Relaxed structures: amorphous SiO2/HfO2 with an oxide layer of 75% Li and 25% Be

Each slab has the added oxide between SiO2 below and HfO2 above. Learned potentials melted, quenched and relaxed it. DFT then relaxed only its middle, for up to 12 steps.

A slab (Be2Hf24Li6O101Si24), relaxed in r2SCAN:
157
Lattice="10.5 0 0 0 10.5 0 0 0 27" pbc="T T F"
O 4.016 4.548 5.093
O 1.372 5.433 5.212
O 9.2 5.596 5.165
O 5.059 8.904 5.174
O 6.581 5.103 5.299
O 3.246 7.139 5.272
O 7.426 7.683 5.338
O 7.062 10.428 5.411
O 5.934 2.507 5.457
O 8.515 2.015 5.56
O 2.529 9.743 5.551
O 0.161 3.307 5.733
Si 2.9 5.617 5.68
Si 7.759 6.128 5.747
Si 5.436 4.038 5.764
Si 3.629 8.592 5.844
Si 6.535 8.962 5.84
O 0.315 0.647 5.863
Si 0.003 4.905 5.886
Si 7.073 1.446 5.99
Si 9.963 1.967 6.263
Si 1.467 10.311 6.636
O 2.956 5.472 7.306
O 5.168 4.098 7.38
O 7.894 6.068 7.358
O 0.84 8.974 7.354
O 10.377 5.223 7.485
O 3.792 8.636 7.48
O 6.391 8.9 7.479
O 7.075 1.338 7.609
O 2.117 0.875 7.71
O 5.305 6.587 7.839
O 9.82 1.981 7.883
Si 4.356 5.309 8.104
O 4.625 1.343 8.188
Si 5.158 8.145 8.221
Si 9.157 5.873 8.338
Si 10.434 8.787 8.739
Si 6.081 1.67 8.848
O 9.644 7.357 8.827
Si 3.206 1.012 8.891
O 9.437 10.078 8.913
Si 9.712 1.157 9.246
O 6.488 3.156 9.428
O 8.656 4.861 9.553
O 4.149 5.165 9.723
O 3.066 7.442 9.809
O 5.509 8.415 9.751
O 3.22 10.153 9.786
O 2.844 2.257 9.857
O 0.905 8.838 10.03
O 6.112 0.672 10.134
O 8.638 2.032 10.058
O 0.521 1.208 10.179
Si 7.911 3.486 10.164
Si 2.482 8.854 10.392
Si 1.526 2.321 10.815
Si 3.659 6.285 10.815
O 0.927 3.771 10.927
Li 8.825 6.296 11.156
Si 6.062 7.974 11.209
Be 1.11 5.18 11.379
O 7.502 7.45 11.39
Si 5.914 0.535 11.724
O 0.079 6.252 11.731
O 4.845 6.961 11.744
O 7.77 3.721 11.751
O 2.506 5.804 11.838
O 2.633 8.72 11.989
O 5.703 9.41 12.087
O 4.525 1.151 12.284
O 1.871 1.618 12.258
O 7.194 1.141 12.464
Si 7.889 2.573 12.982
Hf 1.125 7.396 12.972
Li 10.398 0.838 13.11
Si 3.186 1.369 13.187
O 9.389 2.345 13.431
Hf 4.309 8.783 13.75
O 0.39 9.145 13.727
O 2.919 10.473 13.988
O 6.861 3.117 14.098
O 3.347 2.594 14.178
O 5.885 7.789 14.34
O 2.689 7.892 14.392
Li 8.412 6.025 14.471
O 10.474 6.658 14.46
Be 1.777 9.46 14.481
Li 0.07 4.519 14.639
Hf 10.059 8.264 15.722
O 4.84 9.662 15.669
O 1.572 4.279 15.84
O 8.507 4.568 15.789
O 8.472 9.679 15.76
O 4.873 4.609 15.872
Hf 3.328 3.206 16.048
Hf 6.674 3.416 16.018
O 8.257 7.189 15.961
Hf 6.673 8.534 16.006
O 1.331 9.388 15.988
Li 2.944 8.375 16.505
O 5.165 2.113 16.561
Li 9.569 3.03 16.691
O 2.817 1.457 16.95
O 7.828 2.091 16.895
O 10.337 1.407 17.049
O 3.031 6.715 17.206
O 10.449 6.852 17.169
Hf 4.694 0.338 17.343
O 6.059 7.244 17.334
Hf 8.588 0.388 17.41
Hf 1.437 5.489 17.423
Hf 8.576 5.71 17.401
Hf 1.327 0.221 17.492
Hf 4.771 5.783 17.495
O 6.603 9.938 17.735
O 6.724 4.603 17.844
O 10.103 9.489 17.95
O 3.18 4.244 17.953
O 10.108 4.418 17.954
O 3.168 9.621 17.977
O 1.393 0.307 19.574
O 4.896 0.305 19.571
O 8.392 0.306 19.576
O 1.394 5.554 19.562
O 4.896 5.555 19.561
O 8.394 5.554 19.561
O 1.394 3.026 19.761
O 4.891 3.027 19.762
O 8.392 3.027 19.762
O 1.394 8.28 19.766
O 4.892 8.279 19.765
O 8.394 8.279 19.766
Hf 3.143 4.14 20.045
Hf 6.642 4.141 20.043
Hf 10.144 4.141 20.043
Hf 3.144 9.392 20.056
Hf 6.643 9.393 20.057
Hf 10.144 9.394 20.058
Hf 1.393 6.802 21.148
Hf 4.892 6.802 21.148
Hf 8.393 6.801 21.148
Hf 1.393 1.557 21.156
Hf 4.893 1.555 21.155
Hf 8.392 1.559 21.157
O 3.147 0.258 21.53
O 6.641 0.26 21.532
O 10.144 0.26 21.533
O 3.144 5.506 21.518
O 6.646 5.507 21.518
O 10.143 5.506 21.518
O 3.141 2.7 21.576
O 6.641 2.702 21.574
O 10.143 2.702 21.573
O 3.142 7.946 21.578
O 6.641 7.947 21.576
O 10.143 7.946 21.577

A slab (Be2Hf24Li6O101Si24), relaxed in r2SCAN:
157
Lattice="10.5 0 0 0 10.5 0 0 0 28" pbc="T T F"
O 6.726 3.791 5.348
O 4.233 2.712 5.417
O 1.91 1.123 5.807
O 9.252 4.657 5.844
Si 5.255 3.833 6.033
O 4.84 5.424 6.011
O 0.233 6.815 6.161
O 0.331 9.541 6.183
Si 3.357 1.663 6.334
Si 7.985 3.82 6.375
O 4.16 0.255 6.561
O 8.543 8.26 6.636
O 8.288 2.269 6.694
Si 10.364 5.351 6.799
Si 10.164 8.204 6.796
Si 1.011 0.326 6.909
O 1.026 4.237 6.942
O 6.202 9.382 7.035
O 4.175 7.852 7.168
Si 4.406 6.244 7.377
Si 4.647 9.438 7.415
O 10.489 1.35 7.614
O 2.946 2.609 7.615
O 5.408 3.419 7.629
Si 7.622 9.087 7.689
O 7.623 4.59 7.766
O 3.037 5.492 7.768
Si 8.918 1.454 7.932
Si 2.288 4.052 7.943
O 8.337 10.475 8.026
O 1.908 10.267 8.133
O 9.9 5.67 8.331
O 10.433 8.205 8.41
Si 6.268 4.406 8.619
O 5.475 5.844 8.586
O 4.267 9.809 8.956
O 7.386 8.302 9.074
O 8.599 2.178 9.33
Si 10.288 6.881 9.337
Si 2.845 10.411 9.44
O 1.83 3.77 9.476
O 3.074 1.39 9.948
O 6.75 3.91 10.117
O 1.192 6.653 10.134
O 4.189 3.696 10.42
O 9.054 7.009 10.446
Si 2.8 2.871 10.536
Si 8.236 3.133 10.586
Si 7.643 7.849 10.596
O 2.204 9.499 10.583
Li 0.716 4.096 11.008
Be 5.414 4.001 11.115
O 9.322 4.042 11.221
O 6.333 7.067 11.259
O 7.872 9.187 11.463
O 7.669 2.019 11.732
Si 1.906 6.668 11.651
O 3.582 6.886 11.661
O 1.965 2.809 11.86
O 0.038 10.267 11.92
Si 1.456 9.501 12.001
Si 5.049 7.305 12.319
Hf 8.703 0.209 12.379
O 1.377 5.373 12.391
O 1.239 7.957 12.406
O 5.845 3.819 12.539
O 5.447 1.035 12.578
Si 6.346 2.307 12.85
Li 10.067 4.895 12.868
O 5.118 8.79 12.93
Be 5.843 10.115 13.038
O 2.47 10.107 13.104
Li 2.047 3.889 13.316
O 5.29 6.361 13.658
O 7.255 10.256 13.866
O 9.345 1.236 13.96
O 6.947 2.583 14.318
O 10.255 3.99 14.58
Hf 5.897 4.798 14.724
Si 2.641 10.165 14.682
O 2.045 2.747 14.913
O 4.478 3.446 14.936
O 3.833 0.824 14.985
O 7.835 5.107 15.128
Li 4.946 7.993 15.098
Hf 0.221 1.94 15.255
O 1.254 0.13 15.354
Hf 7.719 1.01 15.389
Si 3.481 2.37 15.501
O 3.389 9.046 15.583
Si 9.132 4.344 15.675
O 8.826 2.791 16.205
O 9.338 0.482 16.489
O 5.279 5.463 16.524
O 6.102 1.269 16.624
O 5.827 9.018 16.833
O 9.722 5.146 16.997
Hf 4.34 10.4 16.957
O 3.582 2.016 17.11
Li 0.489 10.07 17.102
O 0.696 2.218 17.219
O 2.599 6.335 17.887
O 2.684 10.35 18.143
Hf 9.309 1.77 18.201
Hf 4.36 5.478 18.246
Hf 1.107 5.174 18.413
O 7.742 7.171 18.402
Hf 6.234 2.009 18.524
O 7.785 3.299 18.505
Hf 6.775 8.904 18.542
O 7.78 0.39 18.613
Hf 2.012 1.754 18.601
O 2.494 3.779 18.725
Hf 8.569 5.429 18.729
O 5.218 0.121 18.948
O 0.158 0.49 19.001
O 5.153 3.652 19.003
O 10.26 6.604 19.037
O 5.105 7.173 19.026
O 10.201 3.698 19.09
Li 2.578 8.779 19.197
O 1.261 1.877 20.632
O 6.511 1.879 20.631
O 1.258 5.367 20.633
O 6.51 5.369 20.633
O 1.256 8.868 20.63
O 6.506 8.873 20.628
O 3.983 1.869 20.832
O 9.232 1.871 20.826
O 3.981 5.367 20.833
O 9.231 5.37 20.829
O 3.978 8.865 20.826
O 9.23 8.871 20.82
Hf 5.092 0.117 21.113
Hf 10.344 0.121 21.112
Hf 5.097 3.619 21.12
Hf 10.347 3.62 21.116
Hf 5.092 7.117 21.116
Hf 10.343 7.12 21.112
Hf 2.508 1.867 22.219
Hf 7.759 1.869 22.216
Hf 2.507 5.365 22.221
Hf 7.758 5.37 22.218
Hf 2.506 8.863 22.217
Hf 7.758 8.869 22.212
O 1.21 0.121 22.586
O 3.651 0.112 22.639
O 6.461 0.123 22.585
O 8.903 0.117 22.637
O 1.214 3.62 22.594
O 3.656 3.615 22.645
O 6.465 3.622 22.595
O 8.906 3.618 22.639
O 1.21 7.117 22.588
O 3.651 7.117 22.643
O 6.462 7.124 22.587
O 8.903 7.123 22.638

A slab (Be2Hf24Li6O101Si24), relaxed in r2SCAN:
157
Lattice="10.5 0 0 0 10.5 0 0 0 28" pbc="T T F"
O 2.177 1.953 5.182
O 4.917 3.121 5.444
O 10.025 1.533 5.6
O 7.594 2.522 5.696
O 1.139 9.95 5.702
O 7.888 10.375 5.829
Si 1.027 1.058 5.96
Si 3.613 2.255 5.955
O 4.228 0.771 6.129
Si 8.544 1.323 6.245
O 7.317 7.693 6.226
Si 6.32 3.353 6.281
O 6.665 4.953 6.288
O 0.892 7.412 6.44
O 9.104 5.886 6.561
O 3.289 8.769 6.58
Si 1.653 8.799 6.749
O 0.946 4.78 6.783
Si 7.343 9.203 6.829
Si 7.544 6.204 6.868
Si 0.102 6.146 7.09
Si 4.272 9.977 7.098
O 5.803 9.532 7.221
O 3.107 3.1 7.255
O 1.308 1.248 7.566
O 6.145 2.661 7.759
Si 2.081 4.221 7.79
O 8.712 1.345 7.889
O 3.034 5.487 8.146
O 8.376 9.32 8.109
O 1.35 9.315 8.29
O 7.179 6.339 8.447
O 3.615 0.023 8.483
Si 2.012 0.276 8.677
O 10.498 6.438 8.67
Si 8.544 0.18 9.013
O 1.496 3.663 9.19
O 5.355 4.568 9.214
Si 6.134 3.151 9.32
Si 6.065 6 9.537
Si 3.327 6.216 9.557
O 4.758 6.974 9.589
O 7.09 0.136 9.723
O 2.149 7.248 9.921
O 9.707 0.245 10.084
O 7.487 3.623 10.142
O 1.819 0.759 10.211
Si 0.611 6.75 10.169
O 5.51 2.029 10.311
Si 1.807 4.197 10.686
O 3.225 5.047 10.739
Si 6.428 0.865 11.015
O 0.681 5.325 10.999
O 6.716 5.968 11.015
O 10.428 7.811 11.156
Si 9.235 0.456 11.618
Si 7.251 4.46 11.57
Si 1.773 1.32 11.735
O 7.882 1.349 11.721
O 1.877 2.954 11.687
O 5.637 10.422 12.017
Li 4.919 5.721 12.217
O 0.108 1.132 12.258
O 8.663 4.631 12.323
O 8.915 9.538 12.286
O 5.991 4.009 12.444
O 2.806 0.652 12.74
Si 9.883 8.225 12.665
Li 7.012 9.123 12.845
O 8.71 7.168 13.052
Be 10.163 1.921 13.597
Si 8.847 5.632 13.637
Hf 4.491 0.114 13.857
O 0.303 8.579 13.889
Li 1.419 4.372 13.967
O 4.664 5.925 14.029
O 5.857 1.81 14.141
O 8.727 1.854 14.138
O 0.689 2.715 14.233
O 4.643 8.7 14.322
Hf 5.132 4.01 14.42
O 10.261 5.425 14.376
O 7.088 10.083 14.428
O 7.52 5.418 14.506
Si 7.287 1.163 14.634
O 3.265 3.468 14.646
Be 4.882 7.188 14.854
Li 1.655 8.485 15.284
Li 9.331 8.714 15.479
O 3.598 0.751 15.558
Li 6.173 8.894 15.561
Hf 2.061 2.233 15.743
O 0.378 0.971 15.967
O 7.565 1.505 16.19
Hf 9.491 2.523 16.185
O 5.834 4.151 16.21
O 5.763 7.119 16.241
O 1.653 6.925 16.415
O 0.852 3.728 16.534
Hf 7.195 5.516 16.522
Hf 0.132 5.614 16.526
O 8.995 7.013 16.518
O 8.845 4.338 16.695
O 2.05 9.546 17.131
O 5.611 9.689 17.075
O 9.053 9.691 17.203
Hf 3.866 0.214 17.696
Hf 0.383 0.062 17.815
Hf 7.216 0.243 17.83
O 2.231 1.685 17.755
O 9.293 1.737 17.982
O 5.529 1.504 18.05
Hf 2.129 7.685 18.265
Hf 5.46 7.729 18.297
Hf 8.999 7.853 18.389
O 0.221 6.087 18.497
O 7.225 6.185 18.469
O 3.82 6.33 18.52
O 0.318 8.693 18.749
O 3.834 8.867 18.67
O 7.234 8.802 18.751
O 3.83 3.518 19.44
O 7.325 3.518 19.435
O 0.334 3.491 19.503
O 0.447 0.919 19.667
O 3.706 0.936 19.668
O 7.431 0.985 19.689
Hf 5.554 2.537 19.849
Hf 2.095 2.52 19.859
Hf 9.076 2.571 19.921
O 2.053 6.967 20.277
O 5.555 6.966 20.271
O 9.067 6.963 20.276
Hf 0.325 5.429 20.475
Hf 3.825 5.432 20.474
Hf 7.329 5.43 20.473
O 5.563 9.539 20.942
O 2.074 4.444 20.972
O 5.575 4.446 20.971
O 9.073 4.44 20.981
O 2.058 9.537 20.953
O 9.058 9.533 20.956
Hf 0.304 0.136 21.501
Hf 3.805 0.138 21.49
Hf 7.306 0.138 21.502
O 2.063 1.474 21.656
O 5.562 1.474 21.658
O 9.065 1.47 21.674
Hf 2.061 7.869 22.082
Hf 5.561 7.874 22.077
Hf 9.064 7.866 22.083
O 0.315 6.615 22.22
O 3.814 6.619 22.214
O 7.315 6.621 22.211
O 0.31 9.056 22.802
O 3.816 9.06 22.794
O 7.304 9.059 22.802

A slab (Be2Hf24Li6O101Si24), relaxed in r2SCAN:
157
Lattice="10.5 0 0 0 10.5 0 0 0 27" pbc="T T F"
O 4.544 0.043 5.145
O 7.251 0.693 5.061
O 0.292 7.362 5.092
O 1.915 9.595 5.217
O 9.718 9.804 5.177
O 3.735 7.748 5.287
O 5.562 2.706 5.535
O 0.119 4.393 5.51
Si 5.759 1.071 5.699
Si 0.486 8.895 5.662
Si 3.477 9.357 5.667
Si 8.717 0.44 5.793
O 9.642 1.796 5.792
O 4.323 5.068 5.792
Si 0.344 5.976 5.989
Si 3.5 6.407 6.248
Si 5.507 4.121 6.407
Si 10.071 3.192 6.504
O 6.832 5.11 6.539
O 1.92 6.02 6.466
O 9.479 6.137 6.918
O 5.866 0.78 7.295
O 8.721 3.647 7.269
O 0.529 8.757 7.296
O 3.595 9.379 7.296
O 8.28 10.356 7.265
Si 8.234 5.179 7.406
O 0.654 3.058 7.72
O 4.152 6.838 7.676
O 6.113 8.684 7.681
O 5.189 3.599 7.915
Si 6.819 10.139 7.948
Si 4.563 8.34 8.1
O 0.574 0.648 8.292
O 3.038 2.059 8.43
Si 1.41 1.991 8.671
Si 0.458 9.596 8.668
O 7.754 5.675 8.85
Si 4.35 2.823 9.064
O 9.57 9.402 9.497
O 6.978 10.389 9.542
Li 3.81 6.476 9.732
O 4.43 8.331 9.666
O 1.603 9.024 9.658
O 5.451 1.929 9.804
O 1.183 2.266 10.217
O 3.823 3.798 10.27
Si 7.43 6.194 10.316
O 7.815 7.75 10.523
Si 6.41 0.957 10.633
O 2.157 6.484 10.599
O 5.847 6.064 10.766
Si 1.544 7.919 10.855
Si 9.163 8.639 10.865
Li 5.665 8.813 10.873
O 10.442 7.69 11.227
O 8.292 5.293 11.328
O 7.605 1.771 11.391
Li 1.026 5.281 11.407
O 5.546 0.07 11.656
Si 0.947 2.417 11.815
O 9.927 3.052 11.884
Si 3.6 3.57 11.893
O 1.972 3.709 12.143
O 8.752 9.553 12.116
O 2.226 8.629 12.175
Si 5.326 6.101 12.337
O 4.137 2.182 12.484
Si 8.576 2.442 12.511
Be 4.512 0.696 12.584
O 4.294 4.893 12.585
O 4.694 7.595 12.566
O 1.141 1.165 12.706
Si 8.063 5.222 12.939
Si 3.433 8.435 13.199
O 7.738 3.649 13.256
O 6.649 5.98 13.263
O 9.37 5.809 13.626
O 3.883 10.002 13.619
O 8.857 1.487 13.796
Li 1.87 0.203 13.94
Hf 8.208 9.935 13.998
O 6.435 0.162 14.276
O 3.015 7.775 14.591
O 7.742 8.158 14.687
Li 6.985 2.032 14.804
O 0.067 3.628 14.882
Hf 10.221 5.492 15.399
Hf 4.956 10.022 15.529
O 1.165 0.426 15.666
Hf 10.211 1.926 15.734
O 0.312 7.435 15.662
O 8.903 0.113 15.831
O 4.885 1.381 15.992
O 1.798 5.438 16.131
O 8.277 5.598 16.128
O 5.293 6.612 16.166
Hf 7.18 7.382 16.365
Hf 2.301 7.482 16.431
O 8.707 2.727 16.849
O 3.437 9.315 16.799
Be 10.246 8.23 16.852
O 6.295 9.243 16.888
O 1.104 2.508 17.213
O 8.798 8.363 17.385
Hf 1.638 0.14 17.542
O 6.246 3.766 17.474
O 1.045 8.68 17.559
O 3.675 3.769 17.683
Hf 1.667 4.276 17.737
Hf 8.251 4.398 17.746
Hf 4.97 5.405 17.669
Hf 8.299 10.32 17.691
Hf 4.984 2.164 17.763
O 10.222 5.113 17.774
O 10.147 0.579 18.191
O 3.195 6.402 18.17
O 3.317 1.073 18.307
O 6.696 1.051 18.279
O 6.809 6.192 18.275
Li 4.807 9.117 18.266
O 1.484 4.888 19.882
O 4.984 4.886 19.88
O 8.481 4.888 19.883
O 1.486 10.139 19.879
O 4.982 10.135 19.88
O 8.481 10.138 19.877
O 1.484 2.165 20.074
O 4.983 2.162 20.075
O 8.483 2.164 20.074
O 1.482 7.413 20.073
O 4.983 7.41 20.074
O 8.482 7.413 20.074
Hf 3.232 1.048 20.366
Hf 6.732 1.048 20.365
Hf 10.233 1.05 20.361
Hf 3.232 6.297 20.363
Hf 6.732 6.297 20.365
Hf 10.232 6.299 20.366
Hf 1.484 3.633 21.465
Hf 4.984 3.632 21.463
Hf 8.483 3.633 21.465
Hf 1.484 8.883 21.462
Hf 4.983 8.881 21.464
Hf 8.483 8.884 21.461
O 3.234 4.924 21.836
O 6.731 4.924 21.837
O 10.233 4.927 21.838
O 3.232 10.174 21.837
O 6.733 10.174 21.836
O 10.232 10.176 21.831
O 3.233 2.483 21.892
O 6.734 2.483 21.891
O 10.233 2.485 21.89
O 3.232 7.733 21.888
O 6.733 7.733 21.89
O 10.233 7.736 21.889

A slab (Be2Hf24Li6O101Si24), relaxed in r2SCAN:
157
Lattice="10.5 0 0 0 10.5 0 0 0 27" pbc="T T F"
O 6.674 5.241 5.146
O 9.338 4.465 5.287
O 5.724 2.921 5.391
O 8.583 6.984 5.376
O 5.652 0.36 5.52
O 3.814 4.537 5.601
O 0.122 8.522 5.618
O 7.84 9.416 5.614
O 0.932 2.723 5.663
Si 5.435 4.437 5.845
Si 8.158 5.497 5.776
O 5.369 8.294 5.766
O 1.144 0.239 5.861
O 3.397 1.702 5.954
O 3.029 6.829 5.982
Si 9.041 8.372 6.032
Si 5.002 1.686 6.136
Si 0.051 3.935 6.241
Si 6.322 9.556 6.18
Si 1.845 1.586 6.363
O 1.177 5.092 6.463
O 2.973 9.179 6.508
Si 1.333 9.261 6.465
Si 2.759 5.348 6.564
Si 4.019 7.942 6.598
O 5.596 4.886 7.407
O 8.157 5.403 7.403
O 9.838 3.473 7.635
O 5.412 1.902 7.682
O 8.956 8.503 7.654
O 6.14 9.698 7.798
O 1.737 1.59 7.983
O 4.577 7.365 8.035
O 0.969 8.95 8.021
O 3.217 5.222 8.147
Si 8.679 4.283 8.454
Si 4.744 5.787 8.46
O 9.903 0.354 8.716
Si 9.995 9.21 8.666
O 7.448 3.324 8.912
Si 6.287 2.202 9.049
Si 0.691 1.378 9.234
Si 5.794 9.97 9.35
O 6.919 0.713 9.579
O 9.062 5.119 9.746
O 4.448 0.243 9.849
O 0.581 2.934 9.82
O 5.237 5.304 9.882
O 10.044 8.554 10.116
O 5.326 2.569 10.316
O 5.703 8.648 10.304
O 1.232 0.638 10.614
O 2.815 4.311 10.74
Si 1.28 3.869 10.996
Si 4.083 5.264 11.043
O 3.633 6.839 10.958
Si 4.703 1.271 11.137
Si 9.333 5.375 11.313
O 0.456 5.196 11.377
Si 4.566 8.128 11.43
Li 1.746 9.091 11.44
Li 7.541 0.453 11.452
Si 9.448 8.399 11.638
O 8.905 6.864 11.748
O 3.31 1.596 11.813
Si 1.746 1.362 12.05
O 8.3 9.424 11.956
O 3.522 9.13 12.062
O 5.794 0.772 12.248
O 1.189 2.883 12.288
O 8.597 4.357 12.302
O 4.88 4.909 12.387
O 5.521 7.49 12.621
O 0.223 8.549 12.638
Li 7.07 8.546 13.085
O 1.191 0.532 13.26
Si 5.218 6.081 13.49
Li 3.321 8.131 13.82
Hf 7.964 4.309 14.183
O 6.62 5.808 14.209
Hf 5.956 0.985 14.326
O 4.35 2.137 14.338
O 3.845 6.301 14.282
O 7.194 2.556 14.438
Hf 0.418 9.574 14.393
O 7.072 9.638 14.56
Li 0.891 3.655 14.678
O 2.135 9.038 14.913
O 9.607 3.613 15.071
O 9.801 8.238 15.721
O 9.95 0.376 15.791
O 4.838 0.392 15.998
O 2.21 4.049 15.972
Hf 3.552 2.604 16.085
O 4.836 4.309 16.064
Hf 8.182 9.501 16.219
Hf 3.417 5.926 16.328
O 4.098 7.821 16.333
O 7.425 0.865 16.358
Hf 8.52 2.579 16.54
O 7.791 4.572 16.473
O 2.163 1.13 16.612
Hf 3.316 9.55 16.591
O 1.606 6.445 17.052
Be 8.201 5.808 17.364
Hf 0.508 0.587 17.608
Hf 0.26 7.742 17.567
O 6.837 9.138 17.648
Hf 5.936 4.461 17.691
Li 0.823 4.7 17.742
O 1.593 9.312 17.671
Hf 5.867 0.745 17.754
O 6.872 6.372 17.846
O 9.88 2.333 17.94
O 6.981 2.655 17.903
O 4.454 2.404 17.966
O 9.531 6.146 18.028
O 4.288 5.729 18.129
O 9.56 9.558 18.069
O 4.37 9.836 18.24
Be 6.398 7.779 18.326
O 5.612 4.275 19.746
O 0.369 0.78 19.756
O 5.618 0.772 19.751
O 0.363 4.289 19.753
O 0.371 7.794 19.763
O 5.619 7.77 19.754
O 3.088 0.778 19.948
O 3.082 4.278 19.939
O 8.335 4.284 19.946
O 8.338 0.779 19.952
O 3.089 7.781 19.951
O 8.341 7.783 19.958
Hf 4.199 2.529 20.228
Hf 9.448 2.533 20.233
Hf 4.203 6.027 20.23
Hf 9.453 6.033 20.242
Hf 4.204 9.528 20.235
Hf 9.457 9.533 20.247
Hf 1.615 0.782 21.341
Hf 6.864 0.776 21.339
Hf 1.615 4.282 21.336
Hf 6.861 4.277 21.334
Hf 1.62 7.783 21.346
Hf 6.866 7.776 21.343
O 0.314 2.54 21.707
O 5.563 2.528 21.705
O 0.322 6.037 21.716
O 5.567 6.021 21.708
O 0.32 9.541 21.727
O 5.569 9.525 21.712
O 2.758 2.532 21.758
O 8.005 2.529 21.758
O 2.765 6.027 21.757
O 8.01 6.026 21.767
O 2.764 9.533 21.763
O 8.01 9.53 21.769

A slab (Be2Hf24Li6O101Si24), relaxed in r2SCAN:
157
Lattice="10.5 0 0 0 10.5 0 0 0 27" pbc="T T F"
O 9.456 5.36 5.035
O 4.896 7.964 5.031
O 6.75 5.894 5.056
O 4.37 0.25 5.331
O 0.571 7.324 5.331
O 1.628 4.806 5.417
O 2.514 9.02 5.432
O 4.18 5.397 5.489
Si 5.356 6.507 5.65
O 6.089 2.103 5.798
O 3.513 2.834 5.776
Si 0.357 5.767 5.77
Si 4.083 9.208 5.755
O 0.042 10.028 5.785
Si 8.049 5.33 5.861
Si 1.043 8.726 5.992
Si 4.574 1.642 6.149
Si 3.06 4.377 6.09
O 7.927 3.803 6.37
O 8.487 1.21 6.567
Si 7.349 2.369 6.778
Si 9.803 0.37 6.989
O 8.207 6.273 7.182
O 5.62 6.753 7.232
O 4.476 9.098 7.336
O 0.142 5.611 7.391
O 1.114 8.47 7.584
O 0.369 1.413 7.694
O 2.906 4.525 7.713
O 4.504 1.344 7.754
O 9.441 9.755 8.118
Si 4.758 7.742 8.17
O 6.78 2.412 8.314
Li 0.064 3.161 8.271
Si 9.351 6.058 8.296
O 3.315 7.041 8.336
Si 0.017 8.71 8.742
Si 2.934 5.592 8.924
Si 5.582 1.526 8.998
Li 1.423 0.527 9.059
O 9.668 7.395 9.127
O 9.018 4.948 9.404
O 6.07 0.101 9.624
O 1.483 5.627 9.64
O 5.434 8.079 9.573
O 0.759 9.475 9.902
O 3.981 5.121 10.069
O 5.01 2.303 10.316
Si 5.443 9.385 10.54
Be 8.911 5.716 10.721
O 3.887 9.816 10.874
O 0.812 3.539 11.007
Li 9.947 10.015 10.986
Si 1.084 5.161 11.139
O 1.991 1.202 11.156
O 7.979 6.737 11.386
O 10.232 5.882 11.609
Si 3.919 5.287 11.695
O 9.942 1.286 11.773
Si 0.831 2.148 11.84
Si 3.025 0.169 11.93
Si 5.044 2.454 11.94
O 6.223 9.002 11.882
O 2.34 5.537 12.099
O 4.946 6.408 12.153
Be 9.439 7.217 12.209
O 4.16 3.785 12.344
O 10.179 8.652 12.259
O 4.096 1.247 12.636
O 6.48 2.699 12.61
Hf 6.664 7.235 12.799
O 2.15 9.701 12.923
O 1.116 2.408 13.414
Si 0.69 9.092 13.429
O 8.849 6.945 13.636
Hf 9.159 1.2 13.656
Li 3.009 2.802 13.816
O 9.101 3.231 13.793
O 7.664 0.006 14.008
O 6.417 5.646 14.149
Hf 7.236 3.827 14.23
O 0.049 10.34 14.311
O 0.678 7.891 14.545
Si 9.913 6.85 14.843
O 6.695 8.152 14.806
O 0.099 5.409 15.001
Hf 0.48 3.499 15.165
O 2.443 3.957 15.209
Si 7.133 9.637 15.278
O 6.554 2.482 15.414
O 9.391 1.666 15.729
O 4.22 6.812 15.779
O 8.069 4.808 15.918
O 5.913 10.457 16.002
Hf 6.582 6.34 16.146
O 8.973 7.244 16.125
O 1.568 1.431 16.166
Hf 0.075 0.114 16.512
O 8.335 9.823 16.459
Hf 3.553 4.939 16.551
O 5.481 4.732 16.672
Hf 7.553 1.553 16.782
O 0.259 3.659 17.209
Si 4.096 7.575 17.204
O 3.29 8.941 17.398
O 5.649 8.068 17.465
O 0.198 8.912 17.563
Hf 8.939 4.631 17.742
Hf 4.991 10.139 17.81
Hf 1.835 2.292 17.936
O 7.745 3.085 17.942
O 3.331 3.576 17.922
Hf 9.094 7.892 18.003
O 7.517 6.257 18.081
O 3.451 6.385 18.135
O 6.68 0.667 18.344
O 3.497 0.923 18.299
O 0.103 1.049 18.283
O 10.215 6.278 18.332
Li 5.367 3.608 18.358
Li 1.785 8.634 18.525
O 1.738 4.684 19.938
O 5.245 4.685 19.94
O 8.739 4.681 19.942
O 1.738 9.934 19.938
O 5.248 9.934 19.939
O 8.739 9.932 19.942
O 1.738 1.957 20.131
O 5.24 1.959 20.132
O 8.737 1.957 20.138
O 1.74 7.209 20.13
O 5.242 7.209 20.134
O 8.74 7.208 20.136
Hf 3.49 0.845 20.422
Hf 6.989 0.842 20.427
Hf 10.488 0.842 20.424
Hf 3.491 6.095 20.422
Hf 6.991 6.092 20.426
Hf 10.489 6.093 20.424
Hf 1.739 3.429 21.52
Hf 5.24 3.428 21.522
Hf 8.739 3.428 21.525
Hf 1.741 8.679 21.52
Hf 5.243 8.679 21.523
Hf 8.742 8.678 21.525
O 3.488 2.281 21.946
O 10.49 2.28 21.949
O 3.489 4.721 21.892
O 6.989 4.719 21.899
O 10.488 4.721 21.896
O 3.491 7.531 21.947
O 10.493 7.53 21.948
O 3.491 9.971 21.89
O 6.99 9.969 21.901
O 10.49 9.97 21.897
O 6.987 2.278 21.952
O 6.991 7.527 21.951
